Relaxed structures: Fm-3m Pt(110) on P41212 Ti5Si4(001)

12 cells of Pt(110) on 3 of Ti5Si4(001), with [1-12] along [110]; the film is strained by +3.9% and −2.0% in the plane and −0.7% along its normal. The learned potential PET-MAD placed the film on the substrate, for up to three pairs of terminations. DFT then relaxed up to 6 Å on each side of the interface, with the rest of the substrate held and the rest of the film rigid, and the same atoms of each slab alone.

The interface (Pt108Si48Ti60), relaxed in r2SCAN+rVV10:
216
Lattice="6.6787 6.6787 0 -13.3574 6.6787 0 0 0 38.4" pbc="T T F"
Si -5.188 5.889 7.422
Si 1.491 5.889 7.422
Si -5.187 12.568 7.422
Ti -0.103 0.994 7.731
Ti -6.782 7.673 7.731
Ti -0.103 7.673 7.731
Ti -3.391 4.314 7.805
Ti 3.288 4.314 7.805
Ti -3.391 10.993 7.805
Si 1.992 2.284 8.315
Si -4.687 8.963 8.315
Si 1.992 8.963 8.315
Si -8.755 6.37 8.402
Si -2.076 6.37 8.402
Si 4.603 6.37 8.402
Ti -6.689 4.422 8.938
Ti -0.01 4.422 8.938
Ti -6.689 11.101 8.938
Ti -2.178 2.222 9.21
Ti -8.857 8.901 9.21
Ti -2.178 8.901 9.21
Ti -11.03 6.715 9.766
Ti -4.351 6.715 9.766
Ti 2.328 6.715 9.766
Si 0.287 2.022 10.002
Si -6.392 8.701 10.002
Si 0.287 8.701 10.002
Si -9.058 4.702 10.145
Si -2.38 4.702 10.145
Si 4.299 4.702 10.145
Ti -4.331 3.311 10.725
Ti 2.348 3.311 10.725
Ti -4.331 9.99 10.725
Ti -7.683 6.71 10.785
Ti -1.004 6.71 10.785
Ti 5.675 6.71 10.785
Si -5.752 5.298 11.36
Si 0.927 5.298 11.36
Si -5.752 11.976 11.36
Si -9.702 8.033 11.519
Si -3.023 8.033 11.519
Si 3.656 8.033 11.519
Ti -1.04 3.318 11.886
Ti -7.718 9.996 11.886
Ti -1.04 9.996 11.886
Ti 1.143 1.148 12.286
Ti -5.536 7.827 12.286
Ti 1.143 7.827 12.286
Ti -10.035 5.646 12.669
Ti -3.357 5.646 12.669
Ti 3.322 5.646 12.669
Si -5.349 3.642 13.047
Si 1.33 3.642 13.047
Si -5.349 10.321 13.047
Si -1.374 0.951 13.218
Si -8.053 7.63 13.218
Si -1.374 7.63 13.218
Ti -3.369 2.343 13.837
Ti -6.672 5.674 13.787
Ti 0.006 5.664 13.804
Ti -10.036 9.039 13.83
Ti -3.365 9.021 13.817
Ti -6.661 12.368 13.784
Si -1.98 4.276 14.435
Si -8.649 10.973 14.384
Si -1.977 10.967 14.389
Si -4.673 6.95 14.521
Si -11.325 6.978 14.502
Si 1.999 6.973 14.527
Ti 0.018 2.318 14.935
Ti -6.658 9.011 14.906
Ti 0.037 8.994 14.911
Ti 2.183 4.494 15.333
Ti -4.499 11.178 15.303
Ti -4.484 4.479 15.373
Ti -2.339 6.614 15.713
Ti -8.944 6.689 15.706
Ti 4.349 6.661 15.716
Si -7.029 4.686 16.149
Si -4.3 8.624 16.142
Si -7.061 11.397 16.114
Si -0.335 4.669 16.171
Si 2.416 8.621 16.215
Si -10.993 8.689 16.171
Ti -12.372 6.643 16.78
Ti -8.998 10.016 16.834
Ti -2.388 10.018 16.782
Ti -2.343 3.345 16.914
Ti -5.63 6.594 16.886
Ti 0.984 6.649 16.865
Si -1.016 8.075 17.247
Si -0.957 1.329 17.338
Si -7.55 8.102 17.359
Si -10.236 5.405 17.529
Si 3.096 5.416 17.591
Si -3.557 5.412 17.732
Ti -5.562 10.152 17.759
Ti -5.584 3.364 17.856
Ti 1.008 3.328 17.987
Ti -10.08 7.918 18.485
Ti -7.844 5.517 18.6
Ti -1.044 5.565 18.615
Ti -3.408 7.956 18.612
Ti 3.055 7.854 18.784
Ti 5.545 5.742 18.861
Pt -11.813 6.019 19.15
Pt -5.997 7.936 19.241
Pt 1.457 5.734 19.319
Pt 0.081 8.044 19.269
Pt 3.4 3.904 19.394
Pt -5.395 5.349 19.444
Pt -3.323 10.492 19.425
Pt -1.107 2.224 19.475
Si -2.967 3.721 19.452
Si -7.991 9.397 19.532
Pt 1.513 1.718 20.174
Pt -6.153 10.597 20.241
Pt -2.925 6.038 20.255
Pt -8.555 7.133 20.319
Si -1.383 9.62 20.361
Pt -4.834 2.959 20.519
Pt 4.054 6.635 20.871
Pt 0.748 3.973 21.089
Pt -4.106 8.343 21.196
Pt -7.311 4.905 21.27
Pt -6.688 13.003 21.279
Pt -1.872 3.847 21.545
Pt -10.437 5.608 21.512
Pt 1.454 7.181 21.535
Pt -1.343 7.679 21.598
Pt -9.637 9.314 21.636
Pt -6.84 8.632 21.767
Pt 2.651 4.958 22.686
Pt -5.642 6.456 22.745
Pt -2.482 10.029 22.719
Pt -0.817 1.667 22.756
Pt -3.522 2.151 22.843
Pt 0.366 9.438 22.801
Pt -7.965 11.108 22.782
Pt -0.229 5.564 22.932
Pt -3.012 5.999 22.904
Pt -11.46 7.767 22.851
Pt -5.239 10.488 22.859
Pt -8.597 7.055 22.974
Pt 0.912 3.304 24.113
Pt 4.249 6.587 24.118
Pt -4.103 8.269 24.149
Pt -1.885 3.804 24.245
Pt -4.67 4.355 24.17
Pt -7.411 4.908 24.159
Pt -10.275 5.459 24.237
Pt 1.492 7.165 24.238
Pt -6.376 12.766 24.169
Pt -1.35 7.772 24.263
Pt -6.898 8.813 24.32
Pt -9.694 9.433 24.252
Pt -0.777 1.598 25.606
Pt -3.56 2.154 25.606
Pt 2.562 4.937 25.606
Pt -0.22 5.494 25.606
Pt -3.003 6.05 25.606
Pt -5.786 6.607 25.606
Pt -8.569 7.163 25.606
Pt -11.352 7.72 25.606
Pt 0.336 9.39 25.606
Pt -2.447 9.946 25.606
Pt -5.229 10.503 25.606
Pt -8.012 11.059 25.606
Pt 0.892 3.268 26.956
Pt -1.891 3.824 26.956
Pt -4.673 4.381 26.956
Pt -7.456 4.938 26.956
Pt -10.239 5.494 26.956
Pt 4.232 6.607 26.956
Pt 1.449 7.164 26.956
Pt -1.334 7.72 26.956
Pt -4.117 8.277 26.956
Pt -6.9 8.833 26.956
Pt -9.682 9.39 26.956
Pt -6.343 12.729 26.956
Pt -0.777 1.6 28.329
Pt -3.56 2.156 28.329
Pt 2.562 4.939 28.329
Pt -0.22 5.496 28.329
Pt -3.003 6.052 28.329
Pt -5.786 6.609 28.329
Pt -8.569 7.165 28.329
Pt -11.351 7.722 28.329
Pt 0.336 9.392 28.329
Pt -2.446 9.948 28.329
Pt -5.229 10.505 28.329
Pt -8.012 11.061 28.329
Pt 0.894 3.273 29.812
Pt -1.888 3.83 29.812
Pt -4.671 4.386 29.812
Pt -7.454 4.943 29.812
Pt -10.237 5.5 29.812
Pt 4.234 6.613 29.812
Pt 1.451 7.169 29.812
Pt -1.332 7.726 29.812
Pt -4.114 8.282 29.812
Pt -6.897 8.839 29.812
Pt -9.68 9.396 29.812
Pt -6.341 12.735 29.812
Pt -0.774 1.604 30.987
Pt -3.557 2.161 30.987
Pt 2.566 4.943 30.987
Pt -0.217 5.5 30.987
Pt -3 6.056 30.987
Pt -5.783 6.613 30.987
Pt -8.566 7.17 30.987
Pt -11.348 7.726 30.987
Pt 0.339 9.396 30.987
Pt -2.444 9.952 30.987
Pt -5.226 10.509 30.987
Pt -8.009 11.066 30.987

The strained slab of Fm-3m Pt(110) alone (Pt108), relaxed in r2SCAN+rVV10:
108
Lattice="6.6787 6.6787 0 -13.3574 6.6787 0 0 0 24" pbc="T T F"
Pt -0.788 1.594 6.661
Pt -3.573 2.153 6.66
Pt 2.554 4.931 6.66
Pt -0.226 5.485 6.661
Pt -3.015 6.047 6.661
Pt -5.799 6.605 6.66
Pt -8.577 7.157 6.66
Pt -11.358 7.711 6.661
Pt 0.328 9.383 6.66
Pt -2.452 9.937 6.661
Pt -5.241 10.5 6.661
Pt -8.025 11.058 6.66
Pt 0.887 3.259 7.797
Pt -1.9 3.82 7.796
Pt -4.684 4.377 7.798
Pt -7.463 4.93 7.798
Pt -10.245 5.485 7.796
Pt 4.221 6.604 7.797
Pt 1.442 7.156 7.798
Pt -1.34 7.711 7.797
Pt -4.126 8.272 7.796
Pt -6.91 8.83 7.798
Pt -9.69 9.383 7.798
Pt -6.352 12.724 7.797
Pt -0.783 1.589 9.313
Pt -3.566 2.146 9.313
Pt 2.556 4.928 9.313
Pt -0.226 5.485 9.313
Pt -3.009 6.042 9.313
Pt -5.792 6.598 9.313
Pt -8.575 7.155 9.313
Pt -11.357 7.711 9.313
Pt 0.33 9.381 9.313
Pt -2.453 9.937 9.313
Pt -5.235 10.494 9.313
Pt -8.018 11.051 9.313
Pt 0.887 3.258 10.62
Pt -1.895 3.814 10.619
Pt -4.678 4.371 10.62
Pt -7.461 4.928 10.62
Pt -10.244 5.484 10.619
Pt 4.227 6.597 10.62
Pt 1.444 7.154 10.62
Pt -1.339 7.711 10.619
Pt -4.121 8.267 10.619
Pt -6.904 8.823 10.62
Pt -9.687 9.38 10.62
Pt -6.347 12.719 10.619
Pt -0.782 1.588 12.008
Pt -3.565 2.144 12.008
Pt 2.557 4.927 12.008
Pt -0.226 5.484 12.008
Pt -3.008 6.04 12.008
Pt -5.791 6.597 12.008
Pt -8.574 7.154 12.008
Pt -11.357 7.71 12.008
Pt 0.331 9.38 12.008
Pt -2.452 9.936 12.008
Pt -5.235 10.493 12.008
Pt -8.018 11.05 12.008
Pt 0.887 3.258 13.358
Pt -1.896 3.814 13.358
Pt -4.679 4.371 13.358
Pt -7.461 4.928 13.358
Pt -10.244 5.484 13.358
Pt 4.226 6.597 13.358
Pt 1.444 7.154 13.358
Pt -1.339 7.71 13.358
Pt -4.122 8.267 13.358
Pt -6.905 8.823 13.358
Pt -9.688 9.38 13.358
Pt -6.348 12.719 13.358
Pt -0.782 1.59 14.732
Pt -3.565 2.146 14.732
Pt 2.557 4.929 14.732
Pt -0.225 5.486 14.732
Pt -3.008 6.042 14.732
Pt -5.791 6.599 14.732
Pt -8.574 7.155 14.732
Pt -11.357 7.712 14.732
Pt 0.331 9.382 14.732
Pt -2.452 9.938 14.732
Pt -5.234 10.495 14.732
Pt -8.017 11.051 14.732
Pt 0.889 3.263 16.214
Pt -1.893 3.82 16.214
Pt -4.676 4.377 16.214
Pt -7.459 4.933 16.214
Pt -10.242 5.49 16.214
Pt 4.229 6.603 16.214
Pt 1.446 7.159 16.214
Pt -1.337 7.716 16.214
Pt -4.12 8.273 16.214
Pt -6.902 8.829 16.214
Pt -9.685 9.386 16.214
Pt -6.346 12.725 16.214
Pt -0.779 1.594 17.39
Pt -3.562 2.151 17.39
Pt 2.56 4.933 17.39
Pt -0.222 5.49 17.39
Pt -3.005 6.047 17.39
Pt -5.788 6.603 17.39
Pt -8.571 7.16 17.39
Pt -11.354 7.716 17.39
Pt 0.334 9.386 17.39
Pt -2.449 9.942 17.39
Pt -5.232 10.499 17.39
Pt -8.014 11.056 17.39

The interface (Pt108Si48Ti60), relaxed in r2SCAN+rVV10:
216
Lattice="6.6787 6.6787 0 -13.3574 6.6787 0 0 0 38.4" pbc="T T F"
Ti -4.547 4.404 7.421
Ti 2.132 4.404 7.421
Ti -4.547 11.082 7.421
Si -7.027 4.856 7.88
Si -0.348 4.856 7.88
Si -7.027 11.535 7.88
Ti -9.078 6.627 7.997
Ti -2.399 6.627 7.997
Ti 4.28 6.627 7.997
Si -10.822 8.606 8.198
Si -4.144 8.606 8.198
Si 2.535 8.606 8.198
Ti -2.258 3.427 8.75
Ti -8.937 10.106 8.75
Ti -2.258 10.106 8.75
Ti -12.295 6.709 8.852
Ti -5.616 6.709 8.852
Ti 1.062 6.709 8.852
Si -0.939 1.372 9.468
Si -7.618 8.051 9.468
Si -0.939 8.051 9.468
Si -10.357 5.273 9.603
Si -3.679 5.273 9.603
Si 3 5.273 9.603
Ti -5.635 3.377 9.863
Ti 1.043 3.377 9.863
Ti -5.635 10.056 9.863
Ti -7.816 5.537 10.324
Ti -1.138 5.537 10.324
Ti -7.816 12.216 10.324
Ti -9.978 7.701 10.75
Ti -3.3 7.701 10.75
Ti 3.379 7.701 10.75
Si -1.327 3.056 11.101
Si -8.006 9.735 11.101
Si -1.327 9.735 11.101
Si -5.309 5.729 11.277
Si 1.37 5.729 11.277
Si -5.309 12.407 11.277
Ti -0.024 0.992 11.828
Ti -6.703 7.671 11.828
Ti -0.024 7.671 11.828
Ti -3.312 4.324 11.92
Ti 3.367 4.324 11.92
Ti -3.312 11.003 11.92
Si -4.715 2.391 12.423
Si 1.964 2.391 12.423
Si -4.715 9.07 12.423
Si -8.679 6.374 12.6
Si -2 6.374 12.6
Si 4.679 6.374 12.6
Ti -6.696 4.372 12.979
Ti -0.017 4.372 12.979
Ti -6.696 11.051 12.979
Ti -2.196 2.196 13.368
Ti -8.875 8.875 13.368
Ti -2.196 8.875 13.368
Ti 2.316 6.695 13.74
Ti -11.027 6.711 13.767
Ti -4.362 6.682 13.758
Si 0.323 2.015 14.154
Si -6.336 8.649 14.166
Si 0.316 8.683 14.153
Si -9.059 4.734 14.293
Si -2.407 4.729 14.294
Si 4.296 4.726 14.304
Ti -4.335 3.318 14.832
Ti 2.368 3.325 14.831
Ti -4.322 10 14.82
Ti -1.002 6.7 14.901
Ti 5.683 6.709 14.907
Ti -7.682 6.719 14.984
Si 0.956 5.311 15.432
Si -5.73 11.989 15.405
Si -5.744 5.302 15.47
Si -3.083 8.003 15.638
Si 3.615 8.004 15.599
Si -9.7 8.041 15.674
Ti -1.084 3.383 16.018
Ti -7.676 9.997 15.968
Ti -1.088 10.029 16.037
Ti 1.177 7.748 16.445
Ti -12.175 7.796 16.45
Ti -5.509 7.77 16.565
Ti -10.04 5.644 16.672
Ti -3.407 5.623 16.723
Ti 3.347 5.644 16.754
Si -5.405 3.565 17.089
Si 1.282 3.602 17.063
Si -5.315 10.324 17.079
Si -1.318 1.086 17.162
Si -1.333 7.696 17.173
Si -7.933 7.806 17.409
Ti -6.865 12.338 17.753
Ti -6.756 5.563 17.873
Ti -0.032 5.673 17.857
Ti -3.428 2.301 17.977
Ti -10.002 9.158 18.029
Ti -3.471 8.825 18.109
Si -2.033 4.371 18.52
Si -2.041 10.823 18.519
Si -11.48 6.905 18.842
Si 2.077 6.872 18.816
Ti 0.099 8.805 19.039
Ti 0.044 2.321 19.064
Pt 2.038 4.481 19.128
Pt -9.09 6.63 19.114
Si -4.492 6.613 19.145
Ti -6.768 9.77 19.071
Pt -4.383 11.17 19.112
Pt -4.62 4.255 19.239
Pt -2.109 6.786 19.272
Pt 4.562 7.008 19.284
Si 4.444 4.63 19.628
Pt -6.564 7.475 19.718
Pt -6.57 12.315 20.241
Pt -7.199 4.386 20.267
Pt -11.018 8.692 20.332
Pt -2.168 2.997 20.355
Pt 0.324 6.458 20.44
Pt 2.265 8.414 20.611
Pt -2.589 9.257 20.561
Pt 0.227 3.906 21.102
Pt -5.174 9.569 21.186
Pt -10.844 6.299 21.332
Pt -5.188 5.861 21.439
Pt -7.801 10.195 21.435
Pt -0.652 1.104 21.547
Pt -2.532 5.362 21.48
Pt 2.967 4.324 21.592
Pt -0.181 8.796 21.594
Pt -8.198 6.418 21.657
Pt -3.521 7.638 22.582
Pt -4.289 3.508 22.729
Pt 1.914 6.485 22.708
Pt -3.053 11.025 22.683
Pt -9.339 8.531 22.797
Pt 1.356 2.337 22.929
Pt 4.664 5.879 22.868
Pt -0.819 6.714 22.931
Pt -6.439 7.988 22.873
Pt -5.919 11.751 22.889
Pt -1.56 3.12 22.972
Pt -7.008 4.273 22.966
Pt -10.895 6.776 24.139
Pt -0.316 0.722 24.219
Pt 3.044 4.094 24.223
Pt 0.315 4.626 24.182
Pt -2.598 5.227 24.237
Pt -5.249 5.839 24.185
Pt 3.546 8.021 24.175
Pt 0.819 8.528 24.187
Pt -1.928 9.054 24.19
Pt -4.699 9.576 24.177
Pt -7.57 10.153 24.204
Pt -8.156 6.334 24.275
Pt 1.368 2.4 25.609
Pt -1.415 2.956 25.609
Pt -4.197 3.513 25.609
Pt -6.98 4.07 25.609
Pt 4.707 5.739 25.609
Pt 1.925 6.296 25.609
Pt -0.858 6.852 25.609
Pt -3.641 7.409 25.609
Pt -6.424 7.965 25.609
Pt -9.207 8.522 25.609
Pt -3.084 11.305 25.609
Pt -5.867 11.861 25.609
Pt -0.302 0.73 26.959
Pt 3.037 4.07 26.959
Pt 0.255 4.626 26.959
Pt -2.528 5.183 26.959
Pt -5.311 5.739 26.959
Pt -8.094 6.296 26.959
Pt -10.877 6.853 26.959
Pt 3.594 7.966 26.959
Pt 0.811 8.522 26.959
Pt -1.972 9.079 26.959
Pt -4.754 9.635 26.959
Pt -7.537 10.192 26.959
Pt 1.368 2.402 28.332
Pt -1.414 2.958 28.332
Pt -4.197 3.515 28.332
Pt -6.98 4.072 28.332
Pt 4.708 5.741 28.332
Pt 1.925 6.298 28.332
Pt -0.858 6.854 28.332
Pt -3.641 7.411 28.332
Pt -6.423 7.967 28.332
Pt -9.206 8.524 28.332
Pt -3.084 11.307 28.332
Pt -5.867 11.863 28.332
Pt -0.3 0.736 29.815
Pt 3.04 4.075 29.815
Pt 0.257 4.632 29.815
Pt -2.526 5.188 29.815
Pt -5.309 5.745 29.815
Pt -8.092 6.302 29.815
Pt -10.874 6.858 29.815
Pt 3.596 7.971 29.815
Pt 0.813 8.528 29.815
Pt -1.969 9.084 29.815
Pt -4.752 9.641 29.815
Pt -7.535 10.198 29.815
Pt 1.371 2.406 30.991
Pt -1.412 2.963 30.991
Pt -4.194 3.519 30.991
Pt -6.977 4.076 30.991
Pt 4.711 5.745 30.991
Pt 1.928 6.302 30.991
Pt -0.855 6.858 30.991
Pt -3.638 7.415 30.991
Pt -6.421 7.972 30.991
Pt -9.203 8.528 30.991
Pt -3.081 11.311 30.991
Pt -5.864 11.867 30.991

The interface (Pt108Si48Ti60), relaxed in r2SCAN+rVV10:
216
Lattice="6.6787 6.6787 0 -13.3574 6.6787 0 0 0 38.4" pbc="T T F"
Si -1.523 2.876 7.465
Si -8.202 9.554 7.465
Si -1.523 9.554 7.465
Ti -10.024 7.693 7.553
Ti -3.345 7.693 7.553
Ti 3.333 7.693 7.553
Si -5.164 5.889 7.845
Si 1.514 5.889 7.845
Si -5.164 12.567 7.845
Ti -0.052 1.047 8.307
Ti -6.731 7.725 8.307
Ti -0.052 7.725 8.307
Ti -3.319 4.354 8.372
Ti 3.359 4.354 8.372
Ti -3.32 11.033 8.372
Si -4.736 2.44 9.021
Si 1.943 2.44 9.021
Si -4.736 9.119 9.021
Si -8.618 6.331 9.091
Si -1.94 6.331 9.091
Si 4.739 6.331 9.091
Ti -6.704 4.37 9.364
Ti -0.025 4.37 9.364
Ti -6.704 11.049 9.364
Ti -2.202 2.185 9.881
Ti -8.881 8.864 9.881
Ti -2.202 8.864 9.881
Ti -11.016 6.73 10.321
Ti -4.337 6.73 10.321
Ti 2.342 6.73 10.321
Si 0.282 2.024 10.645
Si -6.397 8.703 10.645
Si 0.282 8.703 10.645
Si -9.052 4.701 10.782
Si -2.373 4.701 10.782
Si 4.305 4.701 10.782
Ti -4.32 3.323 11.379
Ti 2.358 3.323 11.379
Ti -7.667 6.707 11.43
Ti -0.989 6.707 11.43
Ti 5.69 6.707 11.43
Ti -4.32 10.001 11.379
Si -5.735 5.302 11.956
Si 0.943 5.302 11.956
Si -5.735 11.981 11.956
Si -9.71 8.018 12.149
Si -3.032 8.018 12.149
Si 3.647 8.018 12.149
Ti -1.033 3.322 12.514
Ti -7.711 10.001 12.514
Ti -1.033 10.001 12.514
Ti 1.143 1.143 12.903
Ti -5.536 7.822 12.903
Ti 1.143 7.822 12.903
Ti -10.035 5.646 13.293
Ti -3.357 5.646 13.293
Ti 3.322 5.646 13.293
Si -5.365 3.638 13.687
Si 1.382 3.687 13.688
Si -5.358 10.324 13.669
Si -1.388 0.939 13.828
Si -8.054 7.62 13.842
Si -1.38 7.601 13.844
Ti -6.673 5.656 14.415
Ti -3.371 9.011 14.447
Ti -6.662 12.355 14.398
Ti -3.378 2.352 14.452
Ti 0.021 5.664 14.464
Ti -10.03 9.043 14.497
Si -1.997 4.274 15.028
Si -1.971 10.937 15
Si -4.694 6.968 15.148
Si 2.048 6.973 15.111
Si -8.686 11 15.107
Si -11.333 7.026 15.163
Ti 0.041 2.35 15.394
Ti -6.691 9.014 15.51
Ti -0.043 8.981 15.569
Ti -4.494 11.19 15.916
Ti -4.524 4.499 15.974
Ti 2.219 4.564 16.086
Ti -8.939 6.609 16.218
Ti -2.326 6.582 16.292
Ti 4.529 6.789 16.312
Si -4.393 8.702 16.734
Si -7.033 11.364 16.707
Si -0.351 4.536 16.806
Si -7.036 4.648 16.809
Si 2.302 8.653 16.777
Si -11.109 8.865 16.984
Ti 0.786 6.648 17.267
Ti -12.392 6.606 17.397
Ti -5.723 6.67 17.487
Ti -2.418 10.011 17.453
Ti -2.481 3.335 17.555
Si -0.675 1.742 17.769
Si -7.616 8.209 17.858
Si -1.122 7.996 17.996
Ti -8.969 10.393 18.066
Si -10.415 5.356 18.195
Si 3.123 6.031 18.202
Si -3.706 5.369 18.305
Ti -5.669 10.134 18.567
Pt -9.754 7.606 18.651
Ti -5.793 2.952 18.78
Pt -3.514 7.775 18.811
Ti 1.469 4.161 19.026
Ti -7.95 5.739 19.126
Ti -1.183 5.55 19.164
Pt 1.172 1.645 19.301
Ti 5.485 6.669 19.645
Pt 1.192 6.862 19.668
Pt -6.346 7.977 19.831
Pt -0.974 3.033 19.853
Pt -5.474 5.466 19.883
Pt -3.156 10.543 19.857
Pt -3.521 3.665 20.018
Pt -5.471 12.355 19.978
Pt -1.141 7.895 20.362
Pt -10.063 9.566 20.423
Pt -7.667 10.782 20.383
Pt 3.36 5.529 20.48
Pt -7.403 3.782 20.685
Pt -5.291 9.972 21.237
Pt -2.607 1.402 21.359
Pt 0.662 4.82 21.384
Pt -10.257 7.072 21.369
Pt 1.392 8.865 21.393
Pt -2.016 5.523 21.491
Pt 0.173 0.968 21.626
Pt -7.612 6.42 21.573
Pt -4.244 6.808 21.73
Pt -2.872 8.955 21.985
Pt 5.135 5.852 22.648
Pt -8.756 8.898 22.711
Pt 1.862 2.752 22.758
Pt -0.959 3.186 22.8
Pt -3.649 3.808 22.817
Pt -9.366 4.861 22.797
Pt 2.355 6.528 22.804
Pt -5.419 12.121 22.822
Pt -0.385 7.198 22.858
Pt -6.13 8.239 22.892
Pt -6.368 4.388 22.955
Pt 3.502 4.358 24.118
Pt -10.429 7.175 24.141
Pt -4.32 9.865 24.114
Pt -7.124 10.502 24.119
Pt 0.14 0.981 24.228
Pt -2.615 1.514 24.159
Pt 0.71 4.888 24.161
Pt -2.047 5.493 24.194
Pt -4.731 6.098 24.173
Pt -7.673 6.551 24.247
Pt 1.294 8.822 24.164
Pt -1.534 9.353 24.184
Pt 1.821 2.685 25.57
Pt -0.961 3.241 25.57
Pt -3.744 3.798 25.57
Pt -6.527 4.354 25.57
Pt -9.31 4.911 25.57
Pt 5.161 6.024 25.57
Pt 2.378 6.58 25.57
Pt -0.405 7.137 25.57
Pt -3.188 7.694 25.57
Pt -5.97 8.25 25.57
Pt -8.753 8.807 25.57
Pt -5.414 12.146 25.57
Pt 0.151 1.015 26.919
Pt -2.632 1.572 26.919
Pt 3.491 4.354 26.919
Pt 0.708 4.911 26.919
Pt -2.075 5.468 26.919
Pt -4.858 6.024 26.919
Pt -7.641 6.581 26.919
Pt -10.423 7.137 26.919
Pt 1.264 8.807 26.919
Pt -1.519 9.363 26.919
Pt -4.301 9.92 26.919
Pt -7.084 10.477 26.919
Pt 1.821 2.686 28.293
Pt -0.961 3.243 28.293
Pt -3.744 3.8 28.293
Pt -6.527 4.356 28.293
Pt -9.31 4.913 28.293
Pt 5.161 6.026 28.293
Pt 2.378 6.582 28.293
Pt -0.405 7.139 28.293
Pt -3.188 7.695 28.293
Pt -5.97 8.252 28.293
Pt -8.753 8.809 28.293
Pt -5.414 12.148 28.293
Pt 0.153 1.021 29.776
Pt -2.629 1.577 29.776
Pt 3.493 4.36 29.776
Pt 0.71 4.917 29.776
Pt -2.073 5.473 29.776
Pt -4.856 6.03 29.776
Pt -7.638 6.586 29.776
Pt -10.421 7.143 29.776
Pt 1.267 8.813 29.776
Pt -1.516 9.369 29.776
Pt -4.299 9.926 29.776
Pt -7.082 10.482 29.776
Pt 1.825 2.691 30.951
Pt -0.958 3.247 30.951
Pt -3.741 3.804 30.951
Pt -6.524 4.36 30.951
Pt -9.307 4.917 30.951
Pt 5.164 6.03 30.951
Pt 2.381 6.587 30.951
Pt -0.402 7.143 30.951
Pt -3.185 7.7 30.951
Pt -5.967 8.256 30.951
Pt -8.75 8.813 30.951
Pt -5.411 12.152 30.951
